Relaxed structures from a DFT study of Ti substituting for Si at the Σ11 (113)[1-10] symmetric tilt grain boundary in fluorite CoSi2

They can include metastable forms and reference structures, such as a clean host or a free molecule. Learned potentials proposed many of the starting structures, and made any amorphous part.

A periodic cell (Co32Si63Ti), relaxed in r2SCAN:
96
Lattice="10.6311 0 0 0 10.6311 0 0 0 10.6311" pbc="T T T"
Co 2.651 7.969 -0.001
Si 1.326 1.327 1.327
Si 3.951 1.329 1.329
Ti 6.641 1.332 1.329
Si 9.331 1.329 1.327
Si 1.325 3.994 1.329
Si 3.98 3.987 1.322
Si 6.641 4.022 1.329
Si 9.301 3.988 1.329
Si 1.326 6.641 1.325
Si 3.977 6.646 1.33
Si 6.64 6.641 1.324
Si 9.304 6.647 1.33
Si 1.325 9.298 1.329
Si 3.982 9.297 1.33
Si 6.641 9.273 1.329
Si 9.303 9.297 1.321
Co 0.008 2.664 2.662
Co 5.285 2.683 2.683
Co 2.649 5.319 2.657
Co 7.976 5.33 2.663
Co 0.001 7.97 2.657
Co 5.306 7.96 2.663
Co 2.641 10.624 2.663
Co 7.995 10.606 2.681
Si 1.324 1.332 3.992
Si 3.981 1.321 3.986
Si 6.639 1.329 4.02
Si 9.302 1.331 3.986
Si 1.327 3.987 3.988
Si 3.958 4.014 4.012
Si 6.645 3.987 3.986
Si 9.295 3.987 3.984
Si 1.324 6.646 3.989
Si 3.979 6.639 3.988
Si 6.641 6.647 3.993
Si 9.304 6.644 3.988
Si 1.324 9.295 3.989
Si 3.984 9.306 3.985
Si 6.637 9.297 3.986
Si 9.322 9.281 4.011
Co 0.001 0 5.318
Co 2.65 2.656 5.318
Co 7.975 2.665 5.326
Co 5.312 5.32 5.318
Co 10.629 5.316 5.316
Co 2.653 7.971 5.315
Co 7.97 7.969 5.319
Co 5.304 10.623 5.328
Si 1.326 1.325 6.641
Si 3.977 1.332 6.645
Si 6.643 1.325 6.641
Si 9.303 1.332 6.644
Si 1.325 3.99 6.644
Si 3.98 3.987 6.639
Si 6.64 3.995 6.645
Si 9.303 3.987 6.643
Si 1.326 6.642 6.642
Si 3.981 6.645 6.645
Si 6.641 6.641 6.642
Si 9.3 6.646 6.644
Si 1.325 9.302 6.645
Si 3.979 9.295 6.644
Si 6.64 9.298 6.645
Si 9.304 9.295 6.639
Co 2.651 0 7.968
Co 0.001 2.657 7.967
Co 5.306 2.664 7.959
Co 2.653 5.315 7.971
Co 7.97 5.319 7.967
Co 5.312 7.968 7.968
Co 10.629 7.972 7.972
Co 7.978 10.623 7.958
Si 1.325 1.332 9.296
Si 3.982 1.33 9.296
Si 6.641 1.329 9.27
Si 9.302 1.321 9.296
Si 1.323 3.988 9.295
Si 3.985 3.986 9.305
Si 6.638 3.986 9.296
Si 9.322 4.013 9.278
Si 1.326 6.646 9.301
Si 3.979 6.644 9.295
Si 6.641 6.647 9.297
Si 9.303 6.639 9.294
Si 1.329 9.295 9.295
Si 3.96 9.28 9.279
Si 6.646 9.297 9.297
Si 9.296 9.306 9.305
Co 2.641 2.664 10.623
Co 7.996 2.683 10.603
Co 0 5.32 10.63
Co 5.305 5.327 10.622
Co 7.977 7.96 10.623
Co 0.012 10.624 10.622
Co 5.288 10.605 10.604

A periodic cell (Co60Si119Ti), relaxed in r2SCAN with the first 26 atoms held:
180
Lattice="9.3966 6.233 0 -5.638 6.233 0 0 0 24.167" pbc="T T T"
Si -1.751 3.025 0.036
Si 1.753 2.995 0.038
Si 3.632 9.229 0.038
Si 0.128 9.258 0.036
Si -3.774 4.719 1.103
Si 3.744 4.719 1.103
Si 0.012 4.784 1.135
Si 1.891 11.017 1.135
Si -1.89 6.442 1.382
Si 5.627 6.442 1.382
Si 0.009 0.153 1.489
Si 1.889 6.386 1.489
Si 1.903 6.186 22.574
Si 3.783 12.419 22.574
Si -1.891 6.326 22.694
Si 5.626 6.326 22.694
Co -0.003 2.228 22.853
Co 1.876 8.461 22.853
Si -3.765 4.527 23.04
Si 3.752 4.527 23.04
Si -0.001 4.692 23.037
Si 1.878 10.925 23.037
Co -3.831 6.83 24.094
Co 3.687 6.83 24.094
Co 0.06 6.886 24.142
Co 7.578 6.886 24.142
Co -1.873 4.11 2.03
Co 5.644 4.111 2.031
Co 1.87 4.046 2.054
Co 3.749 10.279 2.054
Si 1.883 1.768 2.286
Si -0.001 8.034 2.285
Si 3.762 8.001 2.286
Si 7.516 8.034 2.284
Si -0.012 3.493 3.288
Si 3.768 3.493 3.274
Si 1.867 9.726 3.288
Si 5.648 9.725 3.272
Co -1.874 7.446 3.45
Co 5.643 7.444 3.45
Co -0.003 1.217 3.48
Co 1.877 7.45 3.48
Si -1.877 5.204 4.05
Si 1.878 5.196 4.046
Si 3.757 11.429 4.045
Si 5.64 5.203 4.052
Si -3.753 6.885 4.719
Si -0.006 6.897 4.743
Si 3.764 6.883 4.718
Si 7.512 6.895 4.74
Co -3.756 4.634 5.244
Co 3.76 4.633 5.248
Co -0.003 4.641 5.256
Co 1.877 10.873 5.257
Si -0.002 2.334 5.549
Si -1.872 8.56 5.543
Si 5.643 8.56 5.543
Si 1.873 8.567 5.55
Si -1.882 4.068 6.436
Si 1.878 4.062 6.422
Si 5.636 4.072 6.441
Si 3.761 10.292 6.421
Co 1.883 1.753 6.721
Co 3.758 7.982 6.72
Co -0.002 8.006 6.763
Co 7.517 8.002 6.758
Si -3.76 5.744 7.237
Si 0.003 5.75 7.243
Si 3.75 5.74 7.242
Si 7.525 5.745 7.246
Si 0.006 1.198 7.941
Si 1.883 7.435 7.948
Si 5.633 7.434 7.944
Si -1.884 7.437 7.957
Co -1.881 5.2 8.5
Co 1.872 5.186 8.496
Co 5.635 5.198 8.508
Co 3.769 11.414 8.492
Si -1.884 2.908 8.73
Si 1.889 2.869 8.665
Si -0.009 9.139 8.736
Si 3.767 9.098 8.666
Si -3.676 4.606 9.69
Si -0.077 4.631 9.678
Si 3.823 4.609 9.677
Si 1.825 10.864 9.654
Co 0.032 2.348 9.977
Co -1.901 8.535 10.015
Co 5.616 8.524 9.998
Co 1.902 8.589 9.99
Si -0.004 0.07 10.463
Si 1.841 6.307 10.471
Si 5.654 6.149 10.604
Si -1.869 6.169 10.601
Co 1.875 4.013 10.751
Co 3.769 10.241 10.753
Si 1.877 1.572 10.949
Si 3.755 7.79 10.941
Si 7.531 7.96 10.941
Si 0.009 7.971 10.963
Co -3.825 5.616 12.039
Co 3.623 5.614 12.049
Co 0.064 5.652 12.008
Co 7.659 5.667 12.005
Si 3.632 3.238 12.129
Si 0.118 3.258 12.114
Si 2.002 9.496 12.128
Si 5.527 9.481 12.102
Si 1.858 1.471 13.216
Si 3.718 7.732 13.221
Si 0.008 7.76 13.195
Si 7.551 7.802 13.18
Ti 5.641 5.994 13.381
Si -1.875 6.036 13.452
Si 1.86 6.098 13.593
Si 3.748 12.345 13.594
Co 0.012 2.223 14.144
Co -1.9 8.342 14.122
Co 5.628 8.431 14.094
Co 1.883 8.419 14.156
Si 3.726 4.416 14.402
Si -3.756 4.482 14.366
Si -0.008 4.493 14.378
Si 1.908 10.683 14.42
Si -1.898 2.775 15.363
Si 1.888 2.751 15.385
Si -0.018 8.962 15.374
Si 3.773 9.006 15.381
Co 5.629 4.998 15.543
Co -1.883 5.051 15.54
Co 1.869 5.025 15.588
Co 3.772 11.279 15.59
Si 0.001 1.062 16.135
Si 1.882 7.274 16.142
Si 5.634 7.258 16.064
Si -1.883 7.282 16.154
Si -3.748 5.589 16.844
Si -0.012 5.594 16.82
Si 3.767 5.58 16.84
Si 7.502 5.596 16.817
Co 3.77 7.838 17.334
Co 7.503 7.844 17.322
Co 1.88 1.612 17.356
Co 0 7.836 17.353
Si -1.888 3.921 17.635
Si 3.768 10.147 17.65
Si 1.878 3.914 17.652
Si 5.633 3.909 17.65
Si -0.013 2.186 18.514
Si -1.876 8.415 18.537
Si 1.887 8.418 18.515
Si 5.64 8.413 18.521
Co -0.007 4.493 18.819
Co 1.882 10.728 18.818
Co -3.753 4.478 18.86
Co 3.757 4.477 18.861
Si -3.77 6.735 19.343
Si 0.008 6.735 19.346
Si 3.753 6.737 19.334
Si 7.523 6.742 19.327
Si 1.872 5.05 20.04
Si -1.874 5.051 20.048
Si 5.645 5.051 20.04
Si 3.755 11.284 20.039
Co -0.004 1.067 20.591
Co -1.878 7.289 20.595
Co 1.882 7.3 20.593
Co 5.641 7.288 20.589
Si 3.763 3.344 20.833
Si -0.009 3.382 20.764
Si 1.874 9.615 20.764
Si 5.644 9.576 20.828
Si 1.949 1.623 21.766
Si -0.078 7.878 21.784
Si 3.831 7.856 21.765
Si 7.437 7.877 21.784
Co 1.849 3.908 22.083
Co -1.855 3.958 22.1
Co 5.663 3.96 22.096
Co 3.73 10.141 22.083

A periodic cell (Co60Si119Ti), relaxed in r2SCAN with the first 26 atoms held:
180
Lattice="9.3966 6.233 0 -5.638 6.233 0 0 0 24.167" pbc="T T T"
Si -1.751 3.025 0.036
Si 1.753 2.995 0.038
Si 3.632 9.229 0.038
Si 0.128 9.258 0.036
Si -3.774 4.719 1.103
Si 3.744 4.719 1.103
Si 0.012 4.784 1.135
Si 1.891 11.017 1.135
Si -1.89 6.442 1.382
Si 5.627 6.442 1.382
Si 0.009 0.153 1.489
Si 1.889 6.386 1.489
Si 1.903 6.186 22.574
Si 3.783 12.419 22.574
Si -1.891 6.326 22.694
Si 5.626 6.326 22.694
Co -0.003 2.228 22.853
Co 1.876 8.461 22.853
Si -3.765 4.527 23.04
Si 3.752 4.527 23.04
Si -0.001 4.692 23.037
Si 1.878 10.925 23.037
Co -3.831 6.83 24.094
Co 3.687 6.83 24.094
Co 0.06 6.886 24.142
Co 7.578 6.886 24.142
Co -1.873 4.109 2.029
Co 5.644 4.109 2.032
Co 1.87 4.046 2.053
Co 3.749 10.278 2.053
Si 1.881 1.767 2.288
Si 0.001 8.032 2.286
Si 3.764 7.999 2.288
Si 7.515 8.032 2.285
Si -0.013 3.489 3.286
Si 3.767 3.489 3.271
Si 1.868 9.722 3.287
Si 5.648 9.72 3.272
Co -1.875 7.443 3.449
Co -0.006 1.213 3.482
Co 1.881 7.447 3.482
Co 5.643 7.441 3.454
Si -1.877 5.2 4.048
Si 1.878 5.192 4.046
Si 3.758 11.425 4.046
Si 5.641 5.2 4.055
Si -3.756 6.879 4.716
Si -0.003 6.889 4.734
Si 3.767 6.88 4.728
Si 7.51 6.892 4.749
Co -3.755 4.628 5.242
Co 3.76 4.627 5.247
Co -0.004 4.634 5.253
Co 1.879 10.868 5.257
Si -1.872 8.556 5.54
Si -0.015 2.329 5.553
Si 1.886 8.561 5.556
Si 5.643 8.555 5.55
Si -1.882 4.063 6.435
Si 1.877 4.057 6.421
Si 5.638 4.057 6.435
Si 3.763 10.286 6.42
Co 1.878 1.75 6.714
Co 3.77 7.973 6.739
Co 0.004 7.991 6.751
Co 7.504 7.994 6.773
Si -3.759 5.741 7.233
Si 0.01 5.741 7.239
Si 3.761 5.726 7.252
Si 7.516 5.737 7.253
Si 0.001 1.199 7.943
Si -1.886 7.433 7.936
Si 1.888 7.414 7.946
Si 5.635 7.415 8.024
Co -1.873 5.209 8.492
Co 1.871 5.167 8.494
Co 5.634 5.162 8.522
Co 3.773 11.419 8.483
Si -1.889 2.925 8.727
Si 1.889 2.859 8.665
Si -0.013 9.113 8.733
Si 3.768 9.113 8.671
Si -3.675 4.643 9.682
Si -0.073 4.636 9.667
Si 3.808 4.581 9.701
Si 1.844 10.837 9.659
Co 0.031 2.353 9.98
Co -1.918 8.492 10.001
Co 1.9 8.56 9.979
Co 5.623 8.591 10.022
Si -0.047 0.078 10.459
Si 1.861 6.286 10.479
Si -1.871 6.153 10.615
Ti 5.663 6.148 10.7
Co 1.854 3.999 10.767
Co 3.785 10.27 10.764
Si 1.868 1.551 10.947
Si 3.734 7.839 10.946
Si 0.001 7.948 10.944
Si 7.546 8.026 10.961
Co 0.06 5.648 12.017
Co 3.645 5.581 12.039
Co 7.66 5.649 12.023
Si 3.637 3.223 12.102
Si 0.104 3.253 12.126
Co -3.829 5.613 12.083
Si 2.022 9.489 12.109
Si 5.501 9.469 12.133
Si 1.861 1.482 13.216
Si 3.742 7.69 13.216
Si 0.012 7.772 13.178
Si 7.532 7.756 13.196
Si -1.875 6.049 13.472
Si 5.648 6.011 13.473
Si 1.853 6.111 13.596
Si 3.767 12.347 13.62
Co -1.888 8.383 14.108
Co 1.882 8.448 14.138
Co 5.627 8.371 14.122
Co 0.01 2.21 14.155
Si -3.758 4.451 14.383
Si -0.011 4.488 14.377
Si 3.742 4.451 14.386
Si 1.896 10.717 14.395
Si -1.893 2.761 15.367
Si 1.895 2.763 15.382
Si -0.016 8.991 15.362
Si 3.767 8.991 15.38
Co -1.887 5.043 15.544
Co 5.632 5.039 15.536
Co 1.871 5.038 15.582
Co 3.771 11.267 15.596
Si 0 1.056 16.144
Si -1.882 7.287 16.135
Si 1.879 7.292 16.133
Si 5.635 7.285 16.146
Si -3.747 5.592 16.845
Si -0.013 5.604 16.817
Si 3.762 5.586 16.836
Si 7.509 5.599 16.816
Co 1.883 1.615 17.349
Co 3.758 7.841 17.349
Co -0.003 7.856 17.336
Co 7.514 7.851 17.342
Si -1.886 3.926 17.637
Si 1.881 3.92 17.648
Si 5.632 3.929 17.634
Si 3.764 10.146 17.652
Si 0 2.191 18.519
Si -1.876 8.417 18.53
Si 1.877 8.423 18.518
Si 5.638 8.418 18.53
Co -0.003 4.502 18.816
Co 1.878 10.733 18.816
Co -3.756 4.482 18.86
Co 3.76 4.482 18.855
Si -3.766 6.741 19.34
Si 0.007 6.746 19.333
Si 3.75 6.739 19.341
Si 7.524 6.743 19.337
Si -1.873 5.055 20.046
Si 1.874 5.054 20.038
Si 5.644 5.053 20.042
Si 3.754 11.287 20.04
Co 0 1.07 20.593
Co -1.877 7.291 20.593
Co 1.879 7.302 20.593
Co 5.64 7.29 20.593
Si 3.764 3.348 20.827
Si -0.007 3.386 20.762
Si 1.871 9.619 20.763
Si 5.644 9.579 20.83
Si 1.951 1.624 21.766
Si -0.079 7.879 21.784
Si 3.83 7.857 21.767
Si 7.438 7.878 21.785
Co 1.85 3.909 22.082
Co -1.854 3.959 22.098
Co 5.663 3.96 22.097
Co 3.729 10.141 22.082

A periodic cell (Co60Si119Ti), relaxed in r2SCAN with the first 26 atoms held:
180
Lattice="9.3966 6.233 0 -5.638 6.233 0 0 0 24.167" pbc="T T T"
Si -1.751 3.025 0.036
Si 1.753 2.995 0.038
Si 3.632 9.229 0.038
Si 0.128 9.258 0.036
Si -3.774 4.719 1.103
Si 3.744 4.719 1.103
Si 0.012 4.784 1.135
Si 1.891 11.017 1.135
Si -1.89 6.442 1.382
Si 5.627 6.442 1.382
Si 0.009 0.153 1.489
Si 1.889 6.386 1.489
Si 1.903 6.186 22.574
Si 3.783 12.419 22.574
Si -1.891 6.326 22.694
Si 5.626 6.326 22.694
Co -0.003 2.228 22.853
Co 1.876 8.461 22.853
Si -3.765 4.527 23.04
Si 3.752 4.527 23.04
Si -0.001 4.692 23.037
Si 1.878 10.925 23.037
Co -3.831 6.83 24.094
Co 3.687 6.83 24.094
Co 0.06 6.886 24.142
Co 7.578 6.886 24.142
Co -1.874 4.11 2.03
Co 5.644 4.111 2.03
Co 1.87 4.046 2.053
Co 3.749 10.278 2.052
Si 1.881 1.768 2.29
Si 0 8.033 2.286
Si 3.763 7.999 2.285
Si 7.515 8.032 2.285
Si -0.013 3.492 3.284
Si 3.768 3.495 3.277
Si 1.867 9.723 3.285
Si 5.648 9.723 3.273
Co -0.005 1.215 3.48
Co -1.875 7.446 3.45
Co 1.881 7.446 3.478
Co 5.641 7.442 3.452
Si -1.883 5.204 4.05
Si 1.878 5.193 4.047
Si 3.763 11.429 4.042
Si 5.642 5.199 4.053
Si -3.753 6.886 4.72
Si -0.005 6.895 4.736
Si 3.765 6.882 4.722
Si 7.511 6.894 4.743
Co -3.757 4.633 5.247
Co -0.008 4.64 5.25
Co 1.886 10.871 5.249
Co 3.761 4.634 5.258
Si -0.001 2.336 5.548
Si -1.879 8.56 5.546
Si 1.879 8.564 5.547
Si 5.645 8.558 5.545
Si -1.882 4.064 6.439
Si 1.869 4.062 6.428
Si 5.646 4.071 6.439
Si 3.761 10.287 6.43
Co 1.876 1.753 6.727
Co -0.002 8.003 6.75
Co 3.76 7.982 6.724
Co 7.523 8.004 6.759
Si -3.768 5.74 7.238
Si -0.015 5.745 7.239
Si 7.56 5.747 7.233
Si 3.753 5.735 7.268
Si -1.887 7.42 7.939
Si 1.879 7.424 7.946
Si 0.004 1.19 7.952
Si 5.64 7.429 7.956
Co -1.897 5.186 8.502
Co 1.836 5.179 8.502
Co 5.692 5.196 8.498
Co 3.777 11.399 8.509
Si -1.891 2.895 8.741
Si 1.89 2.869 8.689
Si 0.02 9.115 8.735
Si 3.773 9.077 8.684
Si -3.677 4.598 9.709
Si -0.088 4.604 9.661
Ti 3.843 4.6 9.734
Si 1.826 10.826 9.686
Co 0.006 2.31 9.992
Co -1.901 8.456 9.999
Co 1.923 8.549 10.008
Co 5.618 8.532 10.024
Si -0.027 0.049 10.498
Si 1.841 6.257 10.517
Si -1.876 6.126 10.633
Si 5.722 6.17 10.642
Co 1.782 3.962 10.828
Co 3.772 10.248 10.775
Si 1.87 1.532 10.944
Si 3.77 7.729 10.937
Si 0.012 7.922 10.95
Si 7.519 7.947 10.971
Co 0.042 5.634 12.047
Co 7.616 5.649 12.045
Si 0.063 3.232 12.146
Si 3.655 3.223 12.118
Co -3.832 5.602 12.085
Co 3.718 5.587 12.129
Si 2.021 9.474 12.123
Si 5.497 9.454 12.131
Si 1.866 1.482 13.221
Si 3.749 7.709 13.214
Si 0.007 7.763 13.186
Si 7.536 7.759 13.205
Si -1.876 6.045 13.485
Si 5.656 6.046 13.499
Si 1.867 6.091 13.58
Si 3.753 12.332 13.6
Co -1.888 8.381 14.117
Co 1.886 8.431 14.14
Co 5.634 8.378 14.126
Co 0.01 2.194 14.163
Si -3.757 4.453 14.379
Si -0.006 4.481 14.385
Si 3.757 4.455 14.379
Si 1.878 10.712 14.376
Si -1.89 2.76 15.373
Si 1.893 2.758 15.383
Si -0.009 8.99 15.362
Si 3.768 8.984 15.381
Co -1.887 5.039 15.551
Co 1.878 5.033 15.58
Co 5.638 5.034 15.554
Co 3.762 11.259 15.583
Si 0.002 1.048 16.147
Si -1.881 7.282 16.139
Si 1.881 7.286 16.134
Si 5.636 7.278 16.143
Si -3.753 5.586 16.84
Si -0.008 5.6 16.814
Si 3.764 5.585 16.833
Si 7.513 5.597 16.816
Co -0.001 7.849 17.34
Co 7.515 7.848 17.345
Co 1.883 1.608 17.354
Co 3.76 7.839 17.352
Si -1.886 3.923 17.64
Si 1.883 3.915 17.647
Si 5.633 3.921 17.64
Si 3.764 10.144 17.649
Si 0 2.19 18.52
Si -1.876 8.417 18.53
Si 1.878 8.422 18.518
Si 5.64 8.415 18.532
Co -0.001 4.499 18.816
Co 1.88 10.731 18.817
Co -3.757 4.48 18.858
Co 3.76 4.481 18.855
Si -3.766 6.737 19.344
Si 0.007 6.743 19.336
Si 3.751 6.737 19.343
Si 7.524 6.741 19.338
Si -1.872 5.053 20.044
Si 1.874 5.053 20.039
Si 5.644 5.052 20.043
Si 3.754 11.286 20.041
Co 0 1.069 20.594
Co -1.876 7.29 20.593
Co 1.879 7.301 20.594
Co 5.64 7.289 20.594
Si 3.765 3.347 20.828
Si -0.008 3.386 20.763
Si 1.872 9.617 20.763
Si 5.644 9.579 20.829
Si 1.952 1.624 21.768
Si -0.08 7.878 21.786
Si 3.83 7.857 21.768
Si 7.437 7.878 21.786
Co 1.85 3.908 22.082
Co -1.854 3.959 22.098
Co 5.663 3.959 22.097
Co 3.729 10.141 22.083

A periodic cell (Co60Si119Ti), relaxed in r2SCAN with the first 26 atoms held:
180
Lattice="9.3966 6.233 0 -5.638 6.233 0 0 0 24.167" pbc="T T T"
Si -1.751 3.025 0.036
Si 1.753 2.995 0.038
Si 3.632 9.229 0.038
Si 0.128 9.258 0.036
Si -3.774 4.719 1.103
Si 3.744 4.719 1.103
Si 0.012 4.784 1.135
Si 1.891 11.017 1.135
Si -1.89 6.442 1.382
Si 5.627 6.442 1.382
Si 0.009 0.153 1.489
Si 1.889 6.386 1.489
Si 1.903 6.186 22.574
Si 3.783 12.419 22.574
Si -1.891 6.326 22.694
Si 5.626 6.326 22.694
Co -0.003 2.228 22.853
Co 1.876 8.461 22.853
Si -3.765 4.527 23.04
Si 3.752 4.527 23.04
Si -0.001 4.692 23.037
Si 1.878 10.925 23.037
Co -3.831 6.83 24.094
Co 3.687 6.83 24.094
Co 0.06 6.886 24.142
Co 7.578 6.886 24.142
Co -1.873 4.111 2.031
Co 5.644 4.112 2.031
Co 1.869 4.047 2.054
Co 3.749 10.279 2.053
Si 1.882 1.769 2.289
Si -0.002 8.035 2.284
Si 3.761 8.002 2.287
Si 7.516 8.035 2.285
Si -0.013 3.496 3.29
Si 3.767 3.494 3.274
Si 1.866 9.727 3.287
Si 5.647 9.726 3.272
Co -1.875 7.447 3.45
Co -0.004 1.219 3.481
Co 5.641 7.447 3.451
Co 1.875 7.451 3.481
Si 1.876 5.199 4.045
Si 3.755 11.433 4.042
Si -1.879 5.206 4.051
Si 5.637 5.205 4.051
Si -3.753 6.889 4.723
Si -0.009 6.899 4.744
Si 3.763 6.887 4.721
Si 7.51 6.9 4.744
Co -3.762 4.637 5.243
Co 3.755 4.637 5.248
Co -0.001 4.644 5.259
Co 1.878 10.876 5.253
Si -1.879 8.563 5.545
Si 5.642 8.563 5.545
Si -0.006 2.338 5.551
Si 1.871 8.571 5.55
Si -1.886 4.072 6.431
Si 1.878 4.072 6.435
Si 5.634 4.069 6.429
Si 3.757 10.298 6.425
Co 1.873 1.762 6.726
Co 3.754 7.988 6.723
Co -0.007 8.007 6.763
Co 7.518 8.01 6.765
Si 3.746 5.744 7.245
Si -3.777 5.752 7.233
Si 0.006 5.751 7.249
Si 7.532 5.753 7.238
Si 1.879 7.438 7.944
Si 5.629 7.44 7.947
Si 0.003 1.212 7.958
Si -1.891 7.448 7.954
Co -1.893 5.211 8.474
Co 1.873 5.188 8.523
Co 5.644 5.202 8.473
Co 3.756 11.426 8.505
Si -1.876 2.923 8.734
Si 1.874 2.883 8.679
Si 3.763 9.106 8.668
Si -0.013 9.15 8.732
Si -3.687 4.621 9.683
Si -0.088 4.643 9.674
Si 3.844 4.631 9.69
Si 1.81 10.863 9.663
Co 0.037 2.367 10.007
Co -1.929 8.565 10.004
Co 1.901 8.572 9.991
Co 5.624 8.55 9.992
Si -0.023 0.074 10.487
Si 1.834 6.32 10.488
Si -1.909 6.194 10.553
Si 5.688 6.19 10.55
Co 1.883 4.087 10.843
Co 3.754 10.242 10.759
Si 3.776 7.792 10.936
Si -0.022 7.986 10.95
Si 1.874 1.581 10.965
Si 7.525 7.969 10.953
Co 3.861 5.608 12.041
Co -0.064 5.661 11.974
Co 7.602 5.659 12
Si 3.645 3.245 12.141
Si 0.12 3.276 12.145
Co -3.845 5.6 12.06
Si 1.98 9.502 12.107
Si 5.508 9.458 12.118
Si 1.869 1.467 13.226
Si 3.8 7.718 13.218
Si -0.015 7.756 13.184
Si 7.534 7.76 13.184
Ti 1.888 5.967 13.384
Si -1.89 6.037 13.486
Si 5.686 6.047 13.501
Si 3.747 12.319 13.571
Co -1.884 8.361 14.136
Co 1.896 8.425 14.094
Co 5.652 8.396 14.13
Co 0.001 2.167 14.15
Si -0.047 4.439 14.416
Si 3.811 4.423 14.408
Si -3.76 4.457 14.376
Si 1.891 10.703 14.374
Si -1.883 2.749 15.374
Si 1.888 2.723 15.385
Si 0.014 8.984 15.359
Si 3.764 8.99 15.374
Co 1.883 4.992 15.538
Co -1.901 5.029 15.565
Co 5.664 5.028 15.565
Co 3.764 11.262 15.573
Si 0.002 1.044 16.147
Si -1.878 7.266 16.148
Si 1.885 7.25 16.061
Si 5.641 7.274 16.138
Si -3.759 5.577 16.846
Si 0.007 5.587 16.806
Si 3.762 5.572 16.824
Si 7.526 5.594 16.824
Co 0.014 7.837 17.325
Co 3.751 7.826 17.33
Co 7.519 7.845 17.346
Co 1.884 1.593 17.362
Si -1.89 3.916 17.646
Si 1.889 3.901 17.645
Si 5.642 3.909 17.642
Si 3.765 10.135 17.645
Si 0.002 2.185 18.523
Si -1.865 8.407 18.524
Si 1.884 8.413 18.508
Si 5.632 8.407 18.525
Co 0.003 4.493 18.812
Co 1.886 10.723 18.819
Co -3.761 4.471 18.863
Co 3.764 4.474 18.852
Si 0.01 6.738 19.331
Si 3.753 6.732 19.332
Si 7.522 6.734 19.338
Si -3.763 6.727 19.35
Si -1.872 5.048 20.041
Si 1.878 5.048 20.035
Si 5.647 5.048 20.04
Si 3.755 11.282 20.043
Co -0.001 1.066 20.594
Co -1.873 7.287 20.592
Co 1.881 7.298 20.59
Co 5.639 7.285 20.592
Si 3.766 3.343 20.827
Si -0.008 3.383 20.764
Si 1.874 9.611 20.763
Si 5.643 9.573 20.832
Si 1.953 1.623 21.767
Si -0.077 7.877 21.783
Si 3.83 7.855 21.765
Si 7.437 7.877 21.785
Co 1.85 3.907 22.081
Co -1.854 3.959 22.097
Co 5.663 3.959 22.097
Co 3.729 10.139 22.085
